Relaxed point defects in In4AsP3 (P-43m)

Each is one defect in a periodic cell, named by the atoms that it adds and removes. Nearby atoms may have rearranged, and its site needn't be the most stable one. Unless it was free, the lattice is the bulk crystal's, which may come from another functional.

In in place of one As atom (As5In25P18, charge +2), relaxed in r2SCAN+rVV10:
48
Lattice="-5.934 -5.934 5.934 -5.934 5.934 5.934 -5.934 0 -11.8681" pbc="T T T"
In -7.387 1.436 -7.487
P -8.793 -2.917 -6.033
As -5.894 -0.023 -5.964
P -8.76 2.918 -5.946
In -13.286 -1.538 -4.491
In -10.333 1.545 -4.473
In -7.413 -1.461 -4.427
In -9.982 -4.313 -4.344
P -11.816 -3.072 -3.071
P -14.67 0.04 -3.069
P -11.851 3.114 -3.125
P -3.072 -0.064 -2.993
P -8.912 0.015 -2.995
P -5.91 2.943 -2.938
In -15.934 -1.473 -1.551
In -13.257 1.57 -1.61
In -7.417 -4.412 -1.478
In -10.338 -1.531 -1.547
In -4.53 -1.53 -1.493
In -7.449 1.481 -1.493
In -10.336 4.412 -1.521
As -11.844 0.006 -0.067
P -8.902 -2.972 -0.002
P -8.898 2.953 -0.002
As -5.955 0.002 0.065
In -10.389 -4.41 1.474
In -13.271 -1.532 1.486
In -7.461 -1.538 1.549
In -10.349 1.485 1.491
In -7.463 4.413 1.52
In -1.859 -1.483 1.556
In -4.545 1.574 1.606
P -11.895 2.942 2.935
P -14.731 -0.066 2.985
P -8.888 0.016 2.99
P -5.985 -3.083 3.074
P -3.123 0.039 3.056
P -5.947 3.115 3.12
In -7.829 -4.322 4.358
In -10.394 -1.454 4.418
In -4.514 -1.538 4.478
In -7.466 1.546 4.466
As -5.932 0.041 5.929
P -9.035 2.923 5.939
In -5.937 5.851 5.912
P -9.018 -2.907 6.025
As -11.908 -0.02 5.96
In -10.412 1.438 7.485

In in place of one As atom (As5In25P18, charge +4), relaxed in r2SCAN+rVV10:
48
Lattice="-5.934 -5.934 5.934 -5.934 5.934 5.934 -5.934 0 -11.8681" pbc="T T T"
In -7.668 -1.723 -10.017
P -8.93 0.058 -8.834
In -10.385 -1.483 -7.387
In -7.369 1.477 -7.384
P -8.887 -2.966 -5.977
As -11.849 0.036 -5.916
As -5.913 -0.043 -5.905
P -8.839 2.946 -5.878
In -13.315 -1.479 -4.439
In -7.454 -1.499 -4.411
In -10.331 1.489 -4.414
In -10.139 -4.222 -4.221
P -11.892 -2.973 -2.957
P -8.905 -0.012 -2.961
P -14.772 0.069 -2.996
P -2.96 -0.032 -2.946
P -11.805 2.948 -2.937
P -5.937 2.956 -2.944
In -15.931 -1.728 -1.731
In -7.447 -4.411 -1.52
In -10.341 -1.51 -1.491
In -4.572 -1.479 -1.504
In -13.306 1.487 -1.452
In -7.475 1.519 -1.528
In -10.342 4.443 -1.48
P -8.896 -2.992 0.001
As -11.819 -0.007 0.019
As -5.996 0.035 0.021
P -8.909 2.96 -0.007
In -7.447 4.456 1.39
In -10.408 -4.382 1.478
In -13.307 -1.486 1.518
In -7.481 -1.501 1.487
In -10.349 1.53 1.519
In -4.425 1.467 1.476
P -5.882 -2.92 2.939
P -11.889 2.957 2.948
P -14.822 -0.038 2.966
P -8.921 -0.013 2.954
P -5.98 2.999 2.975
In -7.655 -4.092 4.227
In -10.382 -1.497 4.401
In -7.459 1.409 4.419
In -6.982 4.885 4.885
As -11.857 0.022 5.889
P -8.91 2.997 5.889
P -8.935 -2.906 5.998
In -10.402 1.467 7.441

In in place of one As atom (As5In25P18, charge -2), loosely relaxed in r2SCAN+rVV10:
48
Lattice="-5.934 -5.934 5.934 -5.934 5.934 5.934 -5.934 0 -11.8681" pbc="T T T"
In -7.427 1.483 -7.49
In -10.367 -1.503 -7.433
As -5.905 0.006 -5.974
P -8.857 2.909 -5.951
In -11.867 -5.93 -5.932
P -8.867 -2.915 -5.907
In -10.35 -4.39 -4.396
In -7.406 -1.467 -4.439
In -10.366 1.522 -4.431
In -13.378 4.378 -4.412
P -5.935 -2.953 -2.96
P -14.81 -0.025 -2.975
P -8.896 0.009 -2.969
P -3.002 0.016 -3.02
P -11.853 -2.905 -2.924
P -11.884 2.898 -2.909
In -7.431 -4.411 -1.475
In -10.379 -1.452 -1.481
In -4.386 -1.52 -1.519
In -13.409 1.481 -1.465
In -7.433 1.518 -1.526
In -10.352 4.405 -1.533
As -5.913 0.005 -0.06
P -8.9 -2.921 -0.003
P -8.9 2.95 -0.004
As -11.887 0.005 0.056
In -10.368 -4.411 1.471
In -13.415 -1.52 1.516
In -7.421 -1.453 1.477
In -10.368 1.52 1.521
In -4.391 1.484 1.459
In -7.449 4.405 1.526
P -5.948 -2.906 2.92
P -5.918 2.901 2.904
P -11.866 -2.954 2.956
P -14.799 0.018 3.014
P -8.905 0.009 2.963
P -2.995 -0.024 2.973
In -7.449 -4.396 4.393
In -10.394 -1.468 4.434
In -7.434 1.521 4.424
In -4.428 4.379 4.412
P -8.931 -2.915 5.901
As -5.934 0.004 5.931
P -8.945 2.908 5.945
As -11.894 0.006 5.968
In -7.436 -1.501 7.43
In -10.373 1.485 7.486

In in place of one As atom (As5In25P18, charge -4), loosely relaxed in r2SCAN+rVV10:
48
Lattice="-5.934 -5.934 5.934 -5.934 5.934 5.934 -5.934 0 -11.8681" pbc="T T T"
P -8.868 -0.047 -8.916
In -10.331 -1.489 -7.454
In -7.399 1.445 -7.471
P -8.87 2.888 -5.964
P -8.883 -2.942 -5.925
As -5.867 0.015 -5.913
In -10.424 -4.468 -4.477
In -10.379 1.495 -4.454
In -13.395 -1.498 -4.405
In -7.42 -1.508 -4.439
P -11.865 -2.942 -2.956
P -14.837 -0.031 -2.954
P -8.884 0.019 -3.012
P -3.046 0.355 -3.043
P -11.883 2.894 -2.926
In -4.04 -1.785 -1.861
In -10.384 -1.449 -1.567
In -13.416 1.471 -1.482
In -7.36 1.467 -1.527
In -10.351 4.39 -1.526
In -7.43 -4.486 -1.403
As -5.752 -0.153 -0.257
P -8.892 -2.846 -0.081
In -0.118 -0.013 -0.149
P -8.909 2.868 -0.078
As -11.913 -0.042 0.011
In -7.385 -1.367 1.395
In -4.369 1.375 1.357
In -10.401 -4.173 1.459
In -13.494 -1.489 1.503
In -10.385 1.499 1.491
In -7.874 4.062 1.983
P -5.92 -2.823 2.876
P -5.817 2.767 2.884
P -11.947 -2.849 2.969
P -14.861 0.041 3.008
P -8.929 -0.014 2.955
P -11.94 2.889 2.961
In -7.477 -4.191 4.357
In -7.448 1.515 4.409
In -4.441 4.323 4.381
In -10.489 -1.374 4.509
P -8.968 -2.846 5.926
As -5.94 -0.041 5.931
P -8.982 2.781 6.026
As -12.135 -0.178 6.165
In -7.453 4.322 7.411
In -10.504 1.383 7.482

In in place of one As atom (As5In25P18, charge +3, atomic moments summing to 0.5 μB), relaxed in r2SCAN+rVV10:
48
Lattice="-5.934 -5.934 5.934 -5.934 5.934 5.934 -5.934 0 -11.8681" pbc="T T T"
In -7.385 1.456 -7.446
P -8.831 -2.933 -6.015
As -5.899 -0.023 -5.943
P -8.812 2.941 -5.926
In -13.306 -1.506 -4.482
In -10.333 1.512 -4.452
In -7.416 -1.474 -4.417
In -10.036 -4.216 -4.247
P -11.859 -3.003 -3.006
P -14.73 0.049 -3.048
P -8.903 0.007 -2.986
P -3.024 -0.048 -2.974
P -11.831 3.038 -3.044
P -5.925 2.955 -2.95
In -15.972 -1.63 -1.693
In -7.418 -4.405 -1.494
In -10.323 -1.508 -1.515
In -4.511 -1.506 -1.493
In -13.289 1.521 -1.549
In -7.455 1.505 -1.508
In -10.337 4.423 -1.499
P -8.902 -2.985 -0.002
As -11.832 0.008 -0.031
As -5.969 0.005 0.029
P -8.9 2.96 0
In -10.388 -4.407 1.49
In -13.289 -1.509 1.488
In -7.477 -1.512 1.515
In -10.344 1.506 1.508
In -4.511 1.521 1.545
In -7.462 4.425 1.497
In -1.826 -1.636 1.694
P -11.878 2.956 2.947
P -5.939 -3.008 3.006
P -14.776 -0.05 2.969
P -8.898 0.006 2.983
P -3.065 0.045 3.039
P -5.967 3.038 3.037
In -7.774 -4.211 4.248
In -10.391 -1.47 4.41
In -7.464 1.512 4.446
In -4.494 -1.506 4.476
As -11.903 -0.019 5.939
As -5.932 0.046 5.931
P -8.982 2.945 5.918
In -5.938 5.811 5.913
P -8.977 -2.924 6.008
In -10.414 1.457 7.441

In in place of one As atom (As5In25P18, charge +1, atomic moments summing to 1.6 μB), relaxed in r2SCAN+rVV10:
48
Lattice="-5.934 -5.934 5.934 -5.934 5.934 5.934 -5.934 0 -11.8681" pbc="T T T"
In -7.415 1.489 -7.451
P -8.861 -2.931 -5.952
As -5.917 -0.004 -5.95
P -8.866 2.94 -5.924
In -7.414 -1.482 -4.418
In -10.352 1.497 -4.433
In -10.231 -4.298 -4.309
P -5.932 -2.965 -2.968
P -14.809 0.014 -2.989
P -8.894 0.003 -2.972
P -3 -0.005 -2.997
P -5.937 2.968 -2.97
P -11.873 -2.931 -2.943
P -11.843 2.939 -2.943
In -7.422 -4.406 -1.488
In -10.342 -1.478 -1.492
In -4.441 -1.501 -1.51
In -13.364 1.487 -1.487
In -7.444 1.516 -1.518
In -10.345 4.426 -1.503
P -8.901 -2.96 -0.002
As -11.858 0.003 0.017
As -5.944 0.003 -0.02
P -8.901 2.959 -0.002
In -10.38 -4.406 1.485
In -13.36 -1.502 1.507
In -7.459 -1.479 1.489
In -10.357 1.517 1.515
In -4.435 1.487 1.483
In -7.457 4.425 1.499
P -5.924 -2.93 2.937
P -5.957 2.939 2.937
P -14.801 -0.005 2.993
P -8.908 0.003 2.968
P -2.99 0.009 2.983
In -7.568 -4.297 4.303
In -4.305 4.296 4.302
In -10.389 -1.482 4.414
In -4.444 -1.499 4.445
In -7.449 1.497 4.427
In -5.934 -5.93 5.932
P -8.939 -2.931 5.943
As -11.885 -0.006 5.945
As -5.934 0.013 5.932
P -8.935 2.94 5.919
In -7.424 -1.5 7.419
In -10.387 1.488 7.445
In -7.562 4.293 7.562

In in place of one As atom (As5In25P18, charge -1, atomic moments summing to 0.6 μB), loosely relaxed in r2SCAN+rVV10:
48
Lattice="-5.934 -5.934 5.934 -5.934 5.934 5.934 -5.934 0 -11.8681" pbc="T T T"
In -7.449 1.505 -7.47
As -5.951 -0.01 -5.976
P -8.877 2.973 -5.957
P -8.887 -2.974 -5.913
In -13.325 -1.548 -4.471
In -7.441 -1.493 -4.438
In -10.369 1.549 -4.448
In -10.266 -4.475 -4.318
P -3.06 -0.024 -3.073
P -5.945 -2.963 -2.965
P -14.727 0.006 -3.044
P -8.908 0.023 -2.991
P -11.879 2.974 -2.957
P -11.835 -2.96 -2.945
In -10.362 -1.469 -1.507
In -4.425 -1.515 -1.518
In -13.362 1.512 -1.498
In -7.437 1.506 -1.53
In -10.349 4.407 -1.506
In -7.399 -4.409 -1.446
P -8.9 -2.93 -0.002
As -11.867 0.007 0.022
As -5.934 0.002 -0.027
P -8.899 2.937 -0.003
In -10.402 -4.409 1.442
In -13.378 -1.512 1.511
In -7.434 -1.476 1.509
In -10.361 1.508 1.526
In -4.44 1.51 1.49
In -7.449 4.406 1.501
In -1.606 -1.455 1.591
P -5.923 2.969 2.946
P -11.858 -2.962 2.958
P -5.963 -2.968 2.951
P -8.891 0.021 2.986
P -3.072 0.009 3.037
P -14.742 -0.021 3.068
In -7.549 -4.479 4.323
In -10.363 -1.491 4.431
In -7.43 1.548 4.442
In -4.471 -1.549 4.468
In -5.929 -5.919 5.93
P -8.915 -2.969 5.908
As -5.932 0.015 5.93
As -11.85 -0.007 5.972
P -8.926 2.971 5.95
In -10.35 1.503 7.469
In -10.269 -1.455 10.269

In in place of one P atom (As6In25P17, charge +2), relaxed in r2SCAN+rVV10:
48
Lattice="-5.934 -5.934 5.934 -5.934 5.934 5.934 -5.934 0 -11.8681" pbc="T T T"
In -7.484 -1.481 -10.296
In -7.876 1.473 -7.389
As -5.889 0.182 -6.153
P -8.71 -2.919 -6.028
P -9.08 3.011 -5.857
As -11.949 -0.154 -5.779
As -11.906 -5.754 -5.724
In -7.274 -1.421 -4.553
In -9.917 -4.448 -4.481
In -10.448 1.465 -4.377
P -8.737 0.079 -3.096
In -11.87 -3.008 -2.987
P -2.965 -0.014 -2.969
P -11.864 2.997 -2.973
In -13.283 1.465 -1.572
In -10.314 4.456 -1.581
In -4.41 -1.534 -1.529
In -9.88 -1.42 -1.469
In -7.388 1.571 -1.52
As -11.783 -0.148 -0.162
P -8.739 -3.039 0.029
As -5.969 -0.034 -0.041
P -8.903 2.981 -0.042
In -13.291 -1.606 1.416
In -10.329 1.46 1.43
In -10.31 -4.435 1.474
In -4.565 1.485 1.526
In -7.457 4.397 1.524
In -7.408 -1.487 1.556
P -11.81 -2.992 2.912
P -14.632 -0.083 2.949
P -11.817 2.967 2.872
P -5.992 -2.991 3.014
P -3.165 -0.082 2.973
P -8.902 0 2.963
P -5.983 2.964 3.057
In -10.399 -1.484 4.374
In -13.235 1.482 4.398
In -7.487 -4.436 4.459
In -4.508 -1.605 4.509
In -7.47 1.456 4.499
In -4.587 4.515 4.542
P -9.065 -3.038 5.893
As -11.835 -0.032 5.972
P -8.896 2.983 5.965
In -7.927 -1.423 7.4
In -10.414 1.576 7.445
P -9.063 0.085 9.016

In in place of one P atom (As6In25P17, charge +4), relaxed in r2SCAN+rVV10:
48
Lattice="-5.934 -5.934 5.934 -5.934 5.934 5.934 -5.934 0 -11.8681" pbc="T T T"
In -7.757 1.234 -7.041
P -8.813 -2.889 -5.968
As -11.806 0.039 -5.961
As -5.849 -0.012 -5.921
P -8.967 3.034 -5.852
In -9.92 -4.732 -4.738
In -7.347 -1.516 -4.378
In -10.399 1.528 -4.355
In -12.896 -4.008 -4
P -8.846 0.03 -3.019
P -2.98 -0.002 -2.971
P -11.857 3.004 -2.951
P -14.905 0.089 -2.89
P -5.899 2.93 -2.95
In -4.406 -1.495 -1.499
In -13.307 1.539 -1.525
In -7.426 1.534 -1.488
In -10.324 4.405 -1.516
In -10.043 -1.243 -1.251
P -8.846 -3.007 0.017
As -11.893 -0.011 0.004
As -5.948 -0.018 -0.023
As -0.053 0.006 -0.011
P -8.907 2.955 -0.001
In -10.334 -4.401 1.53
In -7.434 -1.476 1.517
In -10.341 1.504 1.517
In -4.58 1.53 1.512
In -7.484 4.442 1.489
In -13.292 -1.559 1.553
P -5.951 -2.955 2.943
P -3.014 0.013 2.932
P -14.742 -0.037 3.017
P -8.893 -0.008 2.972
P -11.814 2.962 2.981
P -6.004 2.995 2.98
In -7.467 -4.398 4.33
In -4.477 -1.578 4.422
In -10.403 -1.463 4.384
In -13.292 1.528 4.431
In -7.476 1.517 4.424
In -4.429 4.365 4.369
P -8.919 2.955 5.938
P -8.926 -2.996 5.955
As -11.869 -0.022 5.954
In -7.742 -1.116 7.195
In -10.413 1.536 7.418
In -7.469 4.343 7.454

In in place of one P atom (As6In25P17, charge -2), loosely relaxed in r2SCAN+rVV10:
48
Lattice="-5.934 -5.934 5.934 -5.934 5.934 5.934 -5.934 0 -11.8681" pbc="T T T"
In -7.434 -1.496 -10.363
In -10.385 -1.552 -7.386
In -7.491 1.418 -7.41
P -8.855 -3 -5.955
As -5.956 -0.078 -5.877
P -8.942 2.933 -5.924
In -10.306 -4.511 -4.467
In -7.471 -1.543 -4.377
In -10.373 1.503 -4.411
In -11.866 -2.963 -2.971
P -2.964 -0.026 -2.972
P -11.865 2.969 -2.973
P -5.953 -2.963 -2.9
P -8.851 0.061 -2.941
In -7.482 -4.447 -1.501
In -4.435 -1.494 -1.489
In -13.359 1.505 -1.535
In -7.398 1.555 -1.523
In -10.365 4.437 -1.513
In -10.299 -1.445 -1.444
As -5.943 0.009 0.008
As -11.847 0.064 0.042
P -8.895 2.974 -0.003
P -8.849 -2.956 0.06
In -13.348 -1.553 1.444
In -10.346 -4.46 1.477
In -4.385 1.486 1.49
In -10.383 1.569 1.538
In -7.43 4.438 1.48
In -7.43 -1.492 1.555
P -11.83 -2.969 2.919
P -14.77 -0.085 2.946
P -5.913 2.969 2.892
P -5.97 -2.968 3.007
P -3.032 -0.087 2.978
P -8.901 0.051 2.963
In -7.451 -4.46 4.449
In -10.374 -1.49 4.374
In -7.416 1.569 4.388
P -8.952 -2.957 5.862
As -11.859 0.012 5.92
As -5.955 0.062 5.882
P -8.905 2.976 5.927
As -5.907 5.857 5.869
In -7.504 -1.45 7.372
In -10.401 1.559 7.448
P -8.947 0.061 8.864
In -10.327 -1.543 10.301

In in place of one P atom (As6In25P17, charge -4), loosely relaxed in r2SCAN+rVV10:
48
Lattice="-5.934 -5.934 5.934 -5.934 5.934 5.934 -5.934 0 -11.8681" pbc="T T T"
In -7.419 -1.495 -10.354
In -7.358 1.29 -7.299
P -8.906 -3.022 -6.11
P -8.905 2.92 -5.993
As -6.193 -0.347 -5.608
In -10.323 -4.514 -4.568
In -4.533 1.386 -4.53
In -10.362 1.568 -4.434
In -8.016 -2.091 -3.845
P -2.921 0.034 -3.029
P -11.874 2.977 -2.967
In -11.824 -3.028 -2.925
P -8.916 0.167 -2.899
In -7.677 -4.208 -1.759
In -13.385 1.477 -1.598
In -4.27 -1.48 -1.5
In -7.387 1.607 -1.545
In -10.391 -1.343 -1.403
In -10.487 4.457 -1.394
As -5.925 -0.025 -0.058
P -8.86 3.002 -0.016
P -8.968 -2.949 0.073
As -11.931 0.132 0.128
In -4.398 1.47 1.437
In -7.388 4.485 1.434
In -13.416 -1.565 1.493
In -7.426 -1.555 1.485
In -10.274 1.572 1.545
P -11.812 -2.957 2.895
P -5.929 -2.983 2.922
P -8.828 -0.005 2.941
P -2.996 -0.029 2.945
P -5.914 2.959 2.855
P -14.902 -0.14 2.952
P -11.635 2.973 3.064
In -7.428 -4.432 4.388
In -4.445 -1.523 4.38
In -10.394 -1.447 4.363
In -7.39 1.537 4.38
P -8.961 -2.96 5.814
As -11.987 0.106 5.756
As -5.935 5.82 5.8
As -5.927 0.029 5.891
P -8.842 2.948 5.954
In -10.431 1.484 7.343
In -7.475 -1.544 7.372
P -8.95 0.015 8.775
In -10.307 -1.566 10.249

In in place of one P atom (As6In25P17, charge +3, atomic moments summing to 0.5 μB), relaxed in r2SCAN+rVV10:
48
Lattice="-5.934 -5.934 5.934 -5.934 5.934 5.934 -5.934 0 -11.8681" pbc="T T T"
In -7.481 -1.509 -10.317
In -7.857 1.331 -7.25
As -5.868 0.116 -6.073
P -8.758 -2.912 -6.014
P -9.034 3.019 -5.869
As -11.929 -5.821 -5.806
As -11.897 -0.089 -5.846
In -9.935 -4.602 -4.627
In -7.306 -1.465 -4.499
In -10.434 1.495 -4.375
P -8.775 0.062 -3.078
In -11.865 -3.042 -2.99
P -2.965 -0.013 -2.969
P -11.865 3.003 -2.973
In -13.295 1.494 -1.571
In -10.319 4.425 -1.559
In -4.407 -1.519 -1.514
In -7.39 1.555 -1.509
In -9.921 -1.303 -1.346
As -11.834 -0.082 -0.092
P -8.778 -3.028 0.019
As -5.95 -0.022 -0.027
P -8.899 2.969 -0.034
In -10.31 -4.426 1.504
In -13.292 -1.596 1.463
In -7.407 -1.479 1.544
In -10.318 1.483 1.466
In -4.544 1.509 1.528
In -7.462 4.413 1.508
P -11.814 -2.995 2.934
P -11.814 2.968 2.906
P -5.988 -2.991 2.991
P -14.679 -0.068 2.972
P -3.118 -0.063 2.951
P -8.902 -0.008 2.965
P -5.988 2.968 3.022
In -7.487 -4.424 4.427
In -10.401 -1.48 4.384
In -13.255 1.505 4.397
In -4.505 -1.596 4.46
In -7.479 1.48 4.468
In -4.557 4.469 4.486
P -9.023 -3.025 5.904
As -11.852 -0.023 5.958
P -8.903 2.972 5.959
In -7.885 -1.303 7.277
In -10.415 1.561 7.433
P -9.028 0.07 8.999

In in place of one P atom (As6In25P17, charge +1, atomic moments summing to 0.6 μB), relaxed in r2SCAN+rVV10:
48
Lattice="-5.934 -5.934 5.934 -5.934 5.934 5.934 -5.934 0 -11.8681" pbc="T T T"
In -7.464 -1.467 -10.306
In -10.396 -1.556 -7.385
In -7.765 1.536 -7.336
P -8.712 -2.927 -6.051
As -5.911 0.118 -6.064
As -11.885 -5.817 -5.811
As -11.934 -0.097 -5.85
P -9.081 3.01 -5.833
In -10.026 -4.395 -4.535
In -7.32 -1.456 -4.499
In -10.438 1.449 -4.366
In -11.868 -2.961 -2.985
P -8.808 0.012 -3.03
P -2.964 -0.029 -2.97
P -5.926 2.941 -3.025
P -11.867 2.99 -2.974
In -13.291 1.445 -1.584
In -10.338 4.464 -1.57
In -4.414 -1.528 -1.506
In -7.42 1.536 -1.525
In -10.004 -1.516 -1.407
As -11.796 -0.095 -0.093
As -5.962 -0.024 -0.024
P -8.909 2.985 -0.048
P -8.735 -3.039 0.091
In -13.334 -1.554 1.445
In -10.326 -4.444 1.496
In -10.338 1.492 1.452
In -4.517 1.49 1.514
In -7.452 4.403 1.502
In -7.39 -1.485 1.579
P -14.714 -0.023 2.942
P -11.828 2.966 2.918
P -5.944 -2.988 3.017
P -8.902 0.017 2.965
P -3.083 -0.019 2.987
P -5.97 2.965 3.01
In -10.418 -1.485 4.349
In -7.47 -4.444 4.435
In -13.282 1.488 4.413
In -7.46 1.492 4.478
In -4.542 4.485 4.485
P -9.068 -3.037 5.83
As -11.84 -0.024 5.954
P -8.891 2.987 5.974
In -7.804 -1.512 7.33
In -10.387 1.544 7.449
P -8.993 0.021 8.946

In in place of one P atom (As6In25P17, charge -1, atomic moments summing to 0.6 μB), loosely relaxed in r2SCAN+rVV10:
48
Lattice="-5.934 -5.934 5.934 -5.934 5.934 5.934 -5.934 0 -11.8681" pbc="T T T"
In -7.435 -1.472 -10.339
In -10.359 -1.531 -7.399
In -7.585 1.527 -7.342
P -8.773 -2.967 -6.021
As -5.948 -0.001 -5.936
P -9.02 2.972 -5.859
In -10.219 -4.416 -4.549
In -7.418 -1.51 -4.414
In -10.408 1.458 -4.381
In -11.853 -2.954 -2.976
P -2.967 -0.037 -2.973
P -11.864 2.977 -2.974
P -5.93 -2.961 -2.937
P -8.866 0.005 -2.949
In -13.318 1.459 -1.567
In -7.437 -4.441 -1.506
In -4.424 -1.509 -1.485
In -7.426 1.534 -1.529
In -10.364 4.464 -1.539
In -10.208 -1.531 -1.375
As -11.824 0.007 0.011
As -5.954 -0.003 -0.003
P -8.908 2.984 -0.03
P -8.786 -2.997 0.11
In -10.345 -4.457 1.495
In -13.367 -1.528 1.461
In -10.366 1.55 1.508
In -4.434 1.486 1.495
In -7.44 4.422 1.477
In -7.397 -1.486 1.583
P -11.868 -2.981 2.911
P -14.787 -0.019 2.935
P -5.937 2.965 2.928
P -5.932 -2.977 3.018
P -8.899 0.044 2.966
P -3.015 -0.02 2.987
In -10.404 -1.486 4.348
In -7.457 -4.458 4.427
In -7.43 1.546 4.428
In -4.447 4.419 4.4
P -9.016 -3 5.817
As -11.851 -0.001 5.928
As -5.972 -0.004 5.922
P -8.894 2.983 5.957
In -7.601 -1.539 7.312
In -10.38 1.535 7.455
P -8.934 0.007 8.872
As -11.855 -0.01 11.85

As in place of one In atom (As7In23P18, charge -2), loosely relaxed in r2SCAN+rVV10:
48
Lattice="-5.934 -5.934 5.934 -5.934 5.934 5.934 -5.934 0 -11.8681" pbc="T T T"
In -7.413 1.48 -7.497
P -8.919 -2.839 -6.05
P -8.908 2.934 -5.995
As -5.938 -0.017 -5.918
As -11.568 -5.709 -5.685
In -7.511 -1.537 -4.414
In -10.363 1.512 -4.441
As -9.902 -3.931 -4.008
P -5.964 -2.972 -2.956
P -11.876 -2.885 -2.963
P -11.923 2.925 -2.984
P -5.931 2.927 -2.982
P -8.926 0.014 -2.95
P -2.929 -0.021 -2.945
In -7.56 -4.454 -1.597
In -10.403 -1.479 -1.481
In -4.424 -1.525 -1.521
In -13.468 1.498 -1.523
In -7.454 1.507 -1.507
In -10.411 4.328 -1.478
P -8.932 -2.975 -0.009
As -11.936 0.024 0.028
As -5.937 -0.013 -0.007
P -8.915 2.915 0.04
In -10.337 -4.461 1.514
In -13.416 -1.569 1.503
In -7.457 -1.535 1.49
In -10.397 1.484 1.544
In -4.402 1.52 1.476
In -7.432 4.416 1.49
P -5.966 -3.008 2.935
P -2.936 -0.009 2.882
P -5.93 2.95 2.947
P -14.861 -0.18 3.024
P -8.912 -0.031 2.967
In -4.459 -1.471 4.302
In -10.383 -1.535 4.426
In -7.453 1.505 4.4
In -7.306 -4.572 4.519
In -4.552 4.477 4.498
P -8.876 -3.001 5.87
As -11.893 0.011 5.894
As -5.939 -0.005 5.898
P -8.89 2.968 5.918
In -7.319 4.493 7.303
In -7.474 -1.512 7.401
In -10.36 1.491 7.415
P -8.948 -0.044 8.881

As in place of one In atom (As7In23P18, charge -4), loosely relaxed in r2SCAN+rVV10:
48
Lattice="-5.934 -5.934 5.934 -5.934 5.934 5.934 -5.934 0 -11.8681" pbc="T T T"
In -7.34 -1.364 -10.456
In -7.406 1.569 -7.631
In -9.992 -1.807 -7.415
As -5.97 -0.063 -6.061
P -8.982 2.889 -6.088
As -11.651 -5.693 -5.773
P -9.209 -3.442 -5.294
In -7.556 -1.615 -4.546
In -4.407 1.408 -4.502
In -10.439 1.467 -4.496
As -9.685 -4.552 -3.166
P -11.916 -2.874 -3.144
P -5.917 2.86 -3.069
P -5.873 -2.842 -2.992
P -8.933 -0.013 -3.02
P -2.905 0.011 -2.972
P -11.985 2.898 -3.014
In -7.57 -4.145 -1.605
In -10.507 -1.48 -1.572
In -7.478 1.492 -1.562
In -10.385 4.239 -1.576
In -4.371 -1.466 -1.493
In -13.744 1.77 -1.433
As -11.998 0.1 -0.104
As -5.958 0.015 -0.001
P -8.986 -2.823 0.072
P -8.941 2.86 0.052
In -13.352 -1.668 1.279
In -7.45 4.436 1.429
In -10.461 1.447 1.527
In -4.397 1.567 1.461
In -7.492 -1.445 1.587
P -2.981 0.034 2.872
P -5.955 2.988 2.925
P -5.955 -2.889 2.982
P -8.961 0.049 3.031
P -14.356 -0.608 3.266
In -10.482 -1.508 4.382
In -7.344 -4.435 4.488
In -7.419 1.526 4.455
As -5.85 -0.105 5.763
As -11.976 0.113 5.832
P -8.924 -2.885 5.866
P -8.879 3.002 5.963
In -7.487 -1.353 7.416
In -10.464 1.556 7.415
P -9.015 0.086 8.877
In -10.49 -1.4 10.378

As in place of one In atom (As7In23P18, charge -6), loosely relaxed in r2SCAN+rVV10:
48
Lattice="-5.934 -5.934 5.934 -5.934 5.934 5.934 -5.934 0 -11.8681" pbc="T T T"
In -7.343 1.526 -7.626
In -9.708 -1.657 -7.21
P -8.962 2.849 -6.111
As -5.918 -0.077 -6.027
As -11.603 -5.711 -5.786
P -9.217 -3.788 -5.1
In -7.934 -1.535 -4.832
In -10.449 1.47 -4.511
P -11.88 -2.874 -3.121
P -5.979 -2.723 -3.126
P -5.902 2.858 -3.109
As -9.659 -4.677 -3.023
P -8.962 0.014 -3.006
P -2.893 0.015 -2.955
P -11.95 2.91 -3.042
In -7.505 -4.063 -1.606
In -7.475 1.508 -1.576
In -10.37 4.216 -1.567
In -4.433 -1.498 -1.543
In -10.515 -1.429 -1.533
In -13.908 1.857 -1.516
As -12.058 0.156 -0.148
As -5.963 0.019 -0.009
P -8.925 -2.754 0.09
P -8.954 2.815 0.086
In -13.38 -1.633 1.24
In -10.272 -4.513 1.39
In -4.399 1.557 1.447
In -7.479 4.433 1.421
In -10.545 1.462 1.555
In -7.438 -1.448 1.661
P -2.924 0.043 2.816
P -5.989 2.965 2.912
P -8.988 0.06 3.028
P -5.839 -2.806 3.087
P -14.276 -0.701 3.334
In -10.491 -1.514 4.381
In -4.541 4.483 4.422
In -7.288 -4.42 4.471
In -7.479 1.544 4.483
As -5.88 -0.094 5.739
As -11.98 0.134 5.844
P -8.915 -2.908 5.851
P -8.938 3.022 5.959
In -7.31 4.553 7.298
In -7.469 -1.389 7.406
In -10.482 1.574 7.465
P -9.026 0.012 8.837
